Relaxed structures from a DFT study of these cases:
- an inhibitor layer of (dimethylamino)trimethylsilane (bound by SiMe3(NMe2) + H* → SiC3H9* + C2H7N) on hydroxylated hexagonal La2O3(0001), with 10.0 OH per nm²
- a full inhibitor layer of (dimethylamino)trimethylsilane (bound by SiMe3(NMe2) + H* → SiC3H9* + C2H7N) on hydroxylated hexagonal La2O3(0001), with 10.0 OH per nm²

They can include metastable forms and reference structures, such as a clean host or a free molecule. Learned potentials proposed many of the starting structures, and made any amorphous part.

A slab (H12La36O60), relaxed in r2SCAN+rVV10 with the first 45 atoms held:
108
Lattice="11.7859 0 0 -5.893 10.2069 0 0 0 30" pbc="T T F"
O 1.963 1.134 6
O 5.891 1.134 6
O 9.82 1.134 6
O -0.001 4.536 6
O 3.927 4.536 6
O 7.856 4.536 6
O -1.966 7.938 6
O 1.963 7.938 6
O 5.891 7.938 6
La -0.001 2.267 6.603
La 3.928 2.267 6.603
La 7.856 2.267 6.603
La -1.965 5.67 6.603
La 1.963 5.67 6.603
La 5.892 5.67 6.603
La -3.93 9.072 6.603
La -0.001 9.072 6.603
La 3.928 9.072 6.603
O 3.926 0 8.106
O 7.855 0 8.106
O 11.784 0 8.106
O 1.962 3.402 8.106
O 5.891 3.402 8.106
O 9.82 3.402 8.106
O -0.002 6.805 8.106
O 3.926 6.805 8.106
O 7.855 6.805 8.106
La 1.96 1.131 9.585
La 5.888 1.131 9.585
La 9.817 1.131 9.585
La -0.005 4.533 9.585
La 3.924 4.533 9.585
La 7.853 4.533 9.585
La -1.969 7.936 9.585
La 1.96 7.936 9.585
La 5.888 7.936 9.585
O -0.004 2.265 10.241
O 3.924 2.265 10.241
O 7.853 2.265 10.241
O -1.968 5.668 10.241
O 1.96 5.668 10.241
O 5.889 5.668 10.241
O -3.933 9.07 10.241
O -0.004 9.07 10.241
O 3.924 9.07 10.241
O 5.88 1.048 12.012
O 1.89 1.16 12.042
O 9.89 1.177 12.044
O 5.886 7.935 11.962
O 3.974 4.569 12.106
O 7.781 4.574 12.083
O -1.917 7.882 12.12
O 1.941 7.904 12.13
O -0.002 4.563 12.258
La 3.908 2.213 12.678
La 7.853 2.221 12.682
La 5.886 5.784 12.737
La -3.965 9.075 12.748
La 0 9.072 12.659
La 3.989 9.11 12.749
La -0.003 2.25 12.796
La -2.065 5.634 12.752
La 2.043 5.644 12.751
O 5.857 2.781 14.207
O 6.018 9.858 14.245
O 2.489 3.186 14.329
O 9.188 3.256 14.337
O -4.045 7.148 14.308
O 4.044 7.28 14.321
O 3.635 0.146 14.409
O 8.144 0.243 14.396
H 5.876 3.654 14.676
O 0.04 8.667 14.993
O -1.674 5.85 15.127
O 1.73 5.804 15.139
O 5.845 5.187 15.235
O -0.093 2.355 15.329
La 1.937 1.295 15.705
La 5.9 7.828 15.749
La 5.897 0.777 15.757
La 9.636 1.414 15.85
La 8.061 4.713 15.815
La 3.683 4.586 15.86
La -2 8.012 15.926
La 2.102 7.996 15.892
La -0.004 4.622 16.155
O 4.163 2.257 16.707
O 7.408 2.496 16.732
O 4.33 9.441 16.792
O -4.091 9.404 16.903
O 3.894 6.6 17.24
O 7.917 6.652 17.307
O 0.051 6.881 17.279
O 1.839 3.534 17.39
O -1.899 3.611 17.386
O 1.668 9.905 17.404
H 7.517 2.2 17.643
H 3.823 9.392 17.612
O -1.133 9.673 17.558
H 4.048 2.248 17.661
H -4.077 8.952 17.752
H 0.924 9.754 18.005
H -1.883 10.099 17.982
H -0.038 7.332 18.124
H 3.879 6.74 18.19
H 1.911 3.472 18.345
H 9.631 3.587 18.311
H 7.968 6.567 18.262

A slab (C6H28La36O60Si2), relaxed in r2SCAN+rVV10 with the first 45 atoms held:
132
Lattice="11.7859 0 0 -5.893 10.2069 0 0 0 30" pbc="T T F"
O 1.963 1.134 6
O 5.891 1.134 6
O 9.82 1.134 6
O -0.001 4.536 6
O 3.927 4.536 6
O 7.856 4.536 6
O -1.966 7.938 6
O 1.963 7.938 6
O 5.891 7.938 6
La -0.001 2.267 6.603
La 3.928 2.267 6.603
La 7.856 2.267 6.603
La -1.965 5.67 6.603
La 1.963 5.67 6.603
La 5.892 5.67 6.603
La -3.93 9.072 6.603
La -0.001 9.072 6.603
La 3.928 9.072 6.603
O 3.926 0 8.106
O 7.855 0 8.106
O 11.784 0 8.106
O 1.962 3.402 8.106
O 5.891 3.402 8.106
O 9.82 3.402 8.106
O -0.002 6.805 8.106
O 3.926 6.805 8.106
O 7.855 6.805 8.106
La 1.96 1.131 9.585
La 5.888 1.131 9.585
La 9.817 1.131 9.585
La -0.005 4.533 9.585
La 3.924 4.533 9.585
La 7.853 4.533 9.585
La -1.969 7.936 9.585
La 1.96 7.936 9.585
La 5.888 7.936 9.585
O -0.004 2.265 10.241
O 3.924 2.265 10.241
O 7.853 2.265 10.241
O -1.968 5.668 10.241
O 1.96 5.668 10.241
O 5.889 5.668 10.241
O -3.933 9.07 10.241
O -0.004 9.07 10.241
O 3.924 9.07 10.241
O 5.88 1.052 12.021
O 1.893 1.162 12.039
O 9.888 1.182 12.04
O 5.877 7.926 11.959
O 3.969 4.571 12.099
O 7.777 4.567 12.08
O -1.907 7.88 12.105
O 1.942 7.912 12.131
O 0.005 4.558 12.283
La 3.902 2.222 12.676
La 7.857 2.223 12.689
La -2.066 5.638 12.738
La 5.89 5.774 12.733
La -3.957 9.064 12.732
La -0.005 9.074 12.666
La 3.994 9.119 12.744
La -0.005 2.237 12.807
La 2.048 5.649 12.76
O 5.847 2.815 14.198
O 6.079 9.877 14.203
O 2.458 3.189 14.332
O 9.21 3.269 14.338
O -4.058 7.077 14.256
O 4.024 7.347 14.342
O 3.654 0.119 14.379
O 8.138 0.276 14.419
H 5.853 3.676 14.69
O 0.066 8.671 15.013
O 1.759 5.823 15.148
O -1.645 5.89 15.097
O 5.802 5.21 15.275
O -0.109 2.319 15.386
La 5.883 0.798 15.742
La 1.91 1.234 15.658
La 5.904 7.793 15.735
La 8.06 4.759 15.761
La 9.58 1.438 15.917
La 3.659 4.542 15.93
La -1.986 8.021 15.946
La 2.122 8.007 15.905
La -0.001 4.61 16.08
O 4.071 2.217 16.7
O 7.341 2.572 16.702
O -4.101 9.288 16.739
O 4.44 9.476 16.776
O 3.869 6.632 17.255
O 0.031 6.922 17.291
O -1.921 3.663 17.354
O -3.783 6.59 17.366
O 1.736 10.017 17.352
O 1.82 3.763 17.509
O -1.271 9.813 17.535
H 4.083 1.777 17.56
H 4.052 9.324 17.644
H 7.433 2.472 17.655
H -3.965 9.211 17.688
H -0.576 9.347 18.014
H 3.82 6.606 18.214
H -2.155 3.802 18.273
H 0.008 6.927 18.252
H 1.479 10.104 18.273
H 0.709 1.128 18.674
H 2.462 0.873 18.837
H 6.353 4.491 18.804
H 5.558 7.726 18.908
Si 7.765 6.536 18.973
Si 1.877 3.309 19.063
C 1.609 1.451 19.211
H 4.364 3.235 19.35
H 7.94 4.075 19.455
C 7.149 4.829 19.476
C 6.461 7.775 19.524
H -4.97 8.809 19.499
H -2.066 7.916 19.608
H -0.451 3.941 19.669
H -1.661 6.193 19.675
H 3.72 4.806 19.827
C 3.527 3.729 19.852
C -2.44 6.928 19.896
H 0.671 5.263 20.011
C 0.544 4.177 20.057
H 1.472 1.16 20.257
H 6.736 4.83 20.488
H 6.163 7.568 20.556
H 3.552 3.423 20.902
H -2.592 6.933 20.979
H 0.566 3.887 21.111
